Relaxed structures: R-3c AlF3(10-14) on F-43m BeS(110)

1 cell of AlF3(10-14) on 2 of BeS(110), with [1-210] along [001]; the film is strained by +1.5% and −0.7% in the plane and −0.6% along its normal. The learned potential PET-MAD placed the film on the substrate, for up to three pairs of terminations. DFT then relaxed up to 6 Å on each side of the interface, with the rest of the substrate held and the rest of the film rigid, and the same atoms of each slab alone.

The interface (16 Al, 22 Be, 48 F and 22 S atoms), relaxed in r2SCAN+rVV10:
108
Lattice="0 4.8647 0 -6.8798 0 0 0 0 51.84" pbc="T T F"
S -5.162 3.59 6.76
S -1.722 3.59 6.76
Be -3.442 4.526 7.251
Be -0.002 4.526 7.251
Be -5.158 2.434 8.51
Be -1.718 2.434 8.51
S -6.878 1.22 8.567
S -3.438 1.22 8.567
S -5.159 3.641 10.265
S -1.72 3.641 10.265
Be -6.879 4.861 10.296
Be -3.439 4.861 10.296
S -3.44 1.216 11.989
S 0 1.216 11.989
Be -5.16 2.432 11.989
Be -1.72 2.432 11.989
Be -3.44 0 13.709
Be 0 0 13.709
S -5.16 3.648 13.709
S -1.72 3.648 13.709
S -3.44 1.216 15.429
S 0 1.216 15.429
Be -5.16 2.432 15.429
Be -1.72 2.432 15.429
Be -3.44 0 17.149
Be 0 0 17.149
S -5.16 3.648 17.149
S -1.72 3.648 17.149
S -3.44 1.216 18.869
S 0 1.216 18.869
Be -5.16 2.432 18.869
Be -1.72 2.432 18.869
Be -6.874 0 20.585
S -5.164 3.643 20.6
S -1.717 3.651 20.583
Be -3.449 4.855 20.568
S -6.876 1.214 22.299
S -3.462 1.224 22.254
Be -1.726 2.411 22.287
Be -5.169 2.458 22.352
Be -6.782 0.052 24.049
Be -3.248 0.051 23.952
S -1.703 3.59 24.003
S -5.123 3.662 24.125
F -2.562 1.028 24.978
F -6.47 1.057 25.235
Al -2.286 2.407 26.119
Al -5.773 2.466 26.214
F -4.071 2.051 26.321
F -0.573 2.975 26.359
F -5.381 3.956 27.178
F -1.886 1.153 27.31
F -2.625 3.649 27.405
F -6.027 1.48 27.709
Al -5.656 0.024 28.693
Al -2.21 0.032 28.664
F -3.931 0.509 28.709
F -0.499 4.387 28.675
F -1.807 1.42 29.736
F -5.267 3.429 29.684
F -2.5 3.827 30.085
F -5.938 0.994 30.184
F -3.817 1.952 31.175
Al -5.536 2.445 31.177
Al -2.096 2.445 31.178
F -0.376 2.942 31.183
F -1.687 0.995 32.173
F -5.121 3.897 32.174
F -5.8 1.468 32.665
F -2.361 3.416 32.668
Al -5.394 0.013 33.658
Al -1.955 0.013 33.658
F -3.674 0.51 33.663
F -0.235 4.384 33.655
F -1.539 1.464 34.654
F -4.985 3.427 34.653
F -5.659 0.984 35.148
F -2.218 3.9 35.145
F -3.533 1.952 36.136
Al -5.253 2.445 36.138
Al -1.812 2.445 36.138
F -0.092 2.942 36.143
F -1.403 0.995 37.133
F -4.837 3.897 37.135
F -5.516 1.468 37.625
F -2.078 3.416 37.629
Al -5.11 0.013 38.619
Al -1.671 0.013 38.618
F -3.391 0.51 38.623
F -6.832 4.384 38.616
F -1.251 1.471 39.609
F -4.699 3.415 39.606
F -5.379 0.97 40.131
F -1.939 3.92 40.131
F -3.239 1.935 41.074
Al -4.964 2.43 41.102
Al -1.525 2.461 41.101
F -6.678 2.954 41.078
F -1.062 1.057 42.1
F -4.494 3.848 42.085
F -5.23 1.515 42.655
F -1.796 3.38 42.651
F -3.093 0.529 43.382
F -6.533 4.384 43.37
Al -1.376 0.023 43.513
Al -4.809 4.864 43.506
F -4.634 4.296 45.041
F -1.216 0.475 45.085

The strained slab of R-3c AlF3(10-14) alone (16 Al and 48 F atoms), relaxed in r2SCAN+rVV10:
64
Lattice="0 4.8647 0 -6.8798 0 0 0 0 33.6" pbc="T T F"
F -6.075 1.651 6.746
F -2.639 3.222 6.74
Al -5.842 2.395 8.191
Al -2.402 2.489 8.19
F -4.111 1.934 8.294
F -0.671 2.954 8.288
F -1.979 0.96 9.037
F -5.421 3.926 9.037
F -6.146 1.413 9.631
F -2.705 3.475 9.627
Al -2.243 0.034 10.592
F -3.971 0.513 10.616
F -0.531 4.372 10.615
Al -5.683 4.852 10.592
F -1.832 1.49 11.561
F -5.274 3.397 11.561
F -5.947 0.973 12.093
F -2.504 3.913 12.093
F -3.819 1.949 13.069
Al -5.539 2.442 13.071
Al -2.098 2.442 13.071
F -0.378 2.939 13.076
F -1.689 0.992 14.066
F -5.123 3.894 14.068
F -5.802 1.465 14.558
F -2.364 3.413 14.562
F -0.238 4.381 15.549
Al -5.396 0.01 15.552
Al -1.957 0.01 15.551
F -3.676 0.507 15.556
F -1.542 1.461 16.548
F -4.987 3.425 16.547
F -5.662 0.981 17.042
F -2.22 3.897 17.038
F -3.536 1.949 18.029
Al -5.255 2.442 18.031
Al -1.815 2.442 18.032
F -0.095 2.939 18.037
F -1.406 0.992 19.027
F -4.84 3.894 19.028
F -5.519 1.465 19.519
F -2.08 3.413 19.522
Al -5.113 0.01 20.512
Al -1.674 0.01 20.512
F -3.393 0.507 20.517
F -6.834 4.381 20.509
F -1.253 1.468 21.503
F -4.701 3.412 21.499
F -5.381 0.967 22.025
F -1.941 3.917 22.024
F -3.241 1.932 22.967
Al -4.967 2.427 22.995
Al -1.528 2.458 22.994
F -6.68 2.951 22.972
F -1.064 1.054 23.994
F -4.497 3.845 23.978
F -5.232 1.512 24.548
F -1.798 3.377 24.544
F -3.096 0.526 25.276
F -6.535 4.381 25.264
Al -1.378 0.02 25.406
Al -4.812 4.861 25.399
F -4.636 4.293 26.935
F -1.219 0.472 26.978

The interface (16 Al, 22 Be, 48 F and 22 S atoms), relaxed in r2SCAN+rVV10:
108
Lattice="0 4.8647 0 -6.8798 0 0 0 0 51.84" pbc="T T F"
S -5.162 3.59 6.583
S -1.722 3.59 6.583
Be -3.442 4.526 7.074
Be -0.002 4.526 7.074
Be -5.158 2.434 8.333
Be -1.718 2.434 8.333
S -6.878 1.22 8.391
S -3.438 1.22 8.391
S -5.159 3.641 10.089
S -1.72 3.641 10.089
Be -6.879 4.861 10.119
Be -3.439 4.861 10.119
S -3.44 1.216 11.812
S 0 1.216 11.812
Be -5.16 2.432 11.812
Be -1.72 2.432 11.812
Be -3.44 0 13.532
Be 0 0 13.532
S -5.16 3.648 13.532
S -1.72 3.648 13.532
S -3.44 1.216 15.252
S 0 1.216 15.252
Be -5.16 2.432 15.252
Be -1.72 2.432 15.252
Be -3.44 0 16.972
Be 0 0 16.972
S -5.16 3.648 16.972
S -1.72 3.648 16.972
S -3.44 1.216 18.692
S 0 1.216 18.692
Be -5.16 2.432 18.692
Be -1.72 2.432 18.692
S -5.167 3.637 20.438
S -1.723 3.644 20.401
Be -6.878 4.86 20.407
Be -3.452 4.853 20.39
S -6.873 1.208 22.131
S -3.463 1.21 22.084
Be -1.727 2.419 22.122
Be -5.167 2.444 22.204
Be -3.406 4.793 23.724
S -1.731 3.59 23.825
Be -0.05 4.782 23.771
S -5.168 3.612 24.041
F -3.221 1 24.931
F -0.235 0.886 25.097
Al -6.852 2.01 26.349
F -5.131 1.556 26.435
Al -3.392 1.91 26.351
F -1.704 2.458 26.478
F -6.483 3.485 27.27
F -3.003 0.542 27.403
F -3.719 3.058 27.691
F -0.25 0.981 27.809
F -5.023 0.02 28.841
F -1.581 3.896 28.835
Al -6.745 4.405 28.813
Al -3.301 4.396 28.827
F -2.902 0.965 29.843
F -6.347 2.941 29.804
F -0.14 0.514 30.309
F -3.589 3.38 30.276
F -4.896 1.466 31.313
Al -6.616 1.962 31.308
Al -3.177 1.963 31.308
F -1.457 2.456 31.306
F -2.761 0.511 32.305
F -6.207 3.413 32.303
F -0.002 0.991 32.799
F -3.44 2.94 32.795
F -4.756 0.024 33.786
F -1.315 3.898 33.793
Al -6.475 4.395 33.788
Al -3.034 4.395 33.789
F -2.626 0.98 34.783
F -6.059 2.943 34.785
F -6.738 0.508 35.276
F -3.3 3.424 35.279
F -4.613 1.466 36.274
Al -6.332 1.962 36.269
Al -2.893 1.963 36.268
F -1.174 2.456 36.266
F -2.478 0.511 37.265
F -5.924 3.413 37.264
F -6.598 0.991 37.759
F -3.157 2.94 37.756
F -4.472 0.024 38.746
Al -6.192 4.395 38.749
Al -2.751 4.395 38.749
F -1.031 3.898 38.754
F -2.336 0.992 39.742
F -5.777 2.929 39.73
F -6.455 0.487 40.261
F -3.022 3.438 40.262
F -4.315 1.456 41.199
Al -6.043 1.948 41.229
Al -2.606 1.983 41.233
F -0.88 2.473 41.205
F -2.138 0.58 42.232
F -5.578 3.36 42.214
F -6.305 1.029 42.774
F -2.884 2.9 42.777
F -4.18 0.044 43.515
F -0.74 3.898 43.504
Al -5.895 4.378 43.637
Al -2.462 4.407 43.648
F -2.305 0.002 45.219
F -5.73 3.838 45.181

The strained slab of R-3c AlF3(10-14) alone (16 Al and 48 F atoms), relaxed in r2SCAN+rVV10:
64
Lattice="0 4.8647 0 -6.8798 0 0 0 0 33.6" pbc="T T F"
F -3.728 2.623 6.735
F -0.286 1.047 6.753
Al -0.052 1.801 8.193
Al -3.491 1.896 8.188
F -5.201 1.341 8.294
F -1.76 2.362 8.286
F -3.067 0.369 9.037
F -6.512 3.334 9.038
F -0.356 0.822 9.633
F -3.793 2.883 9.625
F -1.621 3.78 10.617
Al -6.772 4.259 10.593
Al -3.332 4.306 10.591
F -5.06 4.784 10.614
F -2.924 0.896 11.561
F -6.36 2.803 11.56
F -0.153 0.38 12.095
F -3.596 3.319 12.091
F -4.907 1.354 13.076
Al -6.627 1.851 13.071
Al -3.188 1.851 13.071
F -1.469 2.345 13.068
F -2.773 0.4 14.067
F -6.218 3.301 14.066
F -0.013 0.88 14.561
F -3.451 2.829 14.558
F -4.767 4.777 15.549
F -1.326 3.787 15.556
Al -6.486 4.284 15.551
Al -3.046 4.284 15.551
F -2.637 0.869 16.546
F -6.071 2.832 16.547
F -6.75 0.397 17.038
F -3.311 3.313 17.042
F -4.624 1.354 18.036
Al -6.344 1.851 18.032
Al -2.905 1.851 18.031
F -1.185 2.345 18.029
F -2.489 0.4 19.028
F -5.935 3.301 19.026
F -6.609 0.88 19.522
F -3.168 2.829 19.518
F -1.042 3.787 20.517
Al -6.203 4.284 20.511
Al -2.762 4.284 20.512
F -4.483 4.777 20.509
F -2.348 0.88 21.505
F -5.788 2.818 21.493
F -6.467 0.376 22.024
F -3.033 3.327 22.025
F -4.326 1.345 22.962
Al -6.054 1.837 22.992
Al -2.617 1.872 22.996
F -0.891 2.362 22.967
F -2.15 0.469 23.995
F -5.59 3.249 23.976
F -6.317 0.918 24.537
F -2.896 2.788 24.54
F -0.751 3.787 25.266
F -4.192 4.798 25.277
Al -5.906 4.267 25.4
Al -2.473 4.296 25.411
F -5.741 3.727 26.944
F -2.316 4.756 26.982

The interface (16 Al, 22 Be, 48 F and 22 S atoms), relaxed in r2SCAN+rVV10:
108
Lattice="0 4.8647 0 -6.8798 0 0 0 0 51.84" pbc="T T F"
S -5.162 3.59 6.802
S -1.722 3.59 6.802
Be -3.442 4.526 7.294
Be -0.002 4.526 7.294
S -6.878 1.22 8.61
S -3.438 1.22 8.61
Be -5.158 2.434 8.552
Be -1.718 2.434 8.552
S -5.159 3.641 10.308
S -1.72 3.641 10.308
Be -6.879 4.861 10.339
Be -3.439 4.861 10.339
S -3.44 1.216 12.032
S 0 1.216 12.032
Be -5.16 2.432 12.032
Be -1.72 2.432 12.032
Be -3.44 0 13.752
Be 0 0 13.752
S -5.16 3.648 13.752
S -1.72 3.648 13.752
S -3.44 1.216 15.472
S 0 1.216 15.472
Be -5.16 2.432 15.472
Be -1.72 2.432 15.472
Be -3.44 0 17.192
Be 0 0 17.192
S -5.16 3.648 17.192
S -1.72 3.648 17.192
S -3.44 1.216 18.912
S 0 1.216 18.912
Be -5.16 2.432 18.912
Be -1.72 2.432 18.912
S -5.145 3.649 20.627
S -1.73 3.654 20.611
Be -6.873 4.842 20.607
Be -3.442 0.02 20.66
S -6.879 1.232 22.272
Be -5.178 2.441 22.343
Be -1.718 2.399 22.288
S -3.45 1.217 22.437
S -1.635 3.589 23.95
S -5.232 3.73 24.025
Be -6.775 0.247 24.085
Be -3.364 4.707 24.116
F -6.448 1.285 25.24
F -3.096 0.005 25.64
F -3.86 2.436 26.131
Al -5.651 2.842 26.149
Al -2.22 3.183 26.241
F -0.431 3.521 26.387
F -1.771 1.613 27.15
F -5.184 4.321 27.178
F -5.837 1.901 27.626
F -2.444 3.975 27.797
F -0.3 0.083 28.678
Al -5.439 0.498 28.655
Al -2.009 0.615 28.679
F -3.737 1.056 28.666
F -1.599 2.051 29.66
F -5.033 3.955 29.671
F -5.699 1.538 30.141
F -2.26 4.487 30.193
F -3.583 2.5 31.166
Al -5.303 2.996 31.161
Al -1.864 2.997 31.161
F -0.144 3.49 31.159
F -1.448 1.545 32.157
F -4.894 4.447 32.156
F -2.127 3.974 32.648
F -5.569 2.025 32.651
F -0.002 0.067 33.646
Al -5.162 0.564 33.641
Al -1.721 0.564 33.642
F -3.443 1.058 33.639
F -1.313 2.014 34.636
F -4.747 3.977 34.638
F -5.425 1.542 35.129
F -1.987 4.458 35.132
F -3.3 2.5 36.127
Al -5.019 2.996 36.122
Al -1.581 2.997 36.121
F -6.741 3.49 36.119
F -1.165 1.545 37.118
F -4.611 4.447 37.117
F -5.285 2.025 37.612
F -1.844 3.974 37.609
F -6.598 0.067 38.607
Al -4.879 0.564 38.602
Al -1.438 0.564 38.602
F -3.159 1.058 38.599
F -1.038 2.029 39.596
F -4.475 3.963 39.588
F -5.154 1.518 40.117
F -1.709 4.474 40.124
F -3.02 2.496 41.06
Al -4.749 2.982 41.083
Al -1.305 3.012 41.091
F -6.463 3.51 41.06
F -0.844 1.6 42.084
F -4.279 4.4 42.06
F -5.015 2.07 42.641
F -1.573 3.934 42.64
F -6.311 0.071 43.367
F -2.876 1.086 43.365
Al -4.586 0.546 43.485
Al -1.155 0.583 43.506
F -4.385 4.802 45.004
F -0.974 1.129 45.051

The strained slab of R-3c AlF3(10-14) alone (16 Al and 48 F atoms), relaxed in r2SCAN+rVV10:
64
Lattice="0 4.8647 0 -6.8798 0 0 0 0 33.6" pbc="T T F"
F -2.4 3.767 6.745
F -5.838 2.193 6.762
Al -5.604 2.945 8.203
Al -2.163 3.04 8.198
F -3.872 2.486 8.304
F -0.432 3.505 8.297
F -1.74 1.512 9.047
F -5.182 4.478 9.047
F -5.907 1.965 9.643
F -2.464 4.026 9.635
F -0.291 0.059 10.626
Al -5.443 0.538 10.603
Al -2.004 0.585 10.602
F -3.731 1.065 10.623
F -1.597 2.039 11.571
F -5.032 3.947 11.572
F -5.705 1.522 12.105
F -2.268 4.463 12.102
F -3.581 2.497 13.086
Al -5.301 2.994 13.082
Al -1.862 2.994 13.081
F -0.142 3.488 13.079
F -1.446 1.543 14.078
F -4.892 4.444 14.076
F -5.566 2.023 14.572
F -2.125 3.972 14.569
F -6.879 0.065 15.567
Al -5.16 0.562 15.561
Al -1.719 0.562 15.562
F -3.44 1.055 15.559
F -1.31 2.012 16.557
F -4.744 3.975 16.558
F -5.423 1.54 17.049
F -1.985 4.455 17.052
F -3.297 2.497 18.047
Al -5.017 2.994 18.042
Al -1.578 2.994 18.041
F -6.738 3.488 18.039
F -1.162 1.543 19.038
F -4.608 4.444 19.037
F -5.283 2.023 19.532
F -1.841 3.972 19.529
F -6.596 0.065 20.527
Al -4.876 0.562 20.522
Al -1.435 0.562 20.522
F -3.157 1.055 20.52
F -1.035 2.026 21.516
F -4.472 3.961 21.508
F -5.152 1.516 22.038
F -1.707 4.472 22.044
F -3.017 2.493 22.98
Al -4.746 2.98 23.003
Al -1.303 3.009 23.011
F -6.461 3.508 22.981
F -0.842 1.597 24.004
F -4.276 4.398 23.98
F -5.013 2.068 24.561
F -1.571 3.931 24.561
F -6.308 0.069 25.287
F -2.873 1.084 25.285
Al -4.584 0.543 25.406
Al -1.153 0.581 25.426
F -4.383 4.8 26.924
F -0.972 1.126 26.971
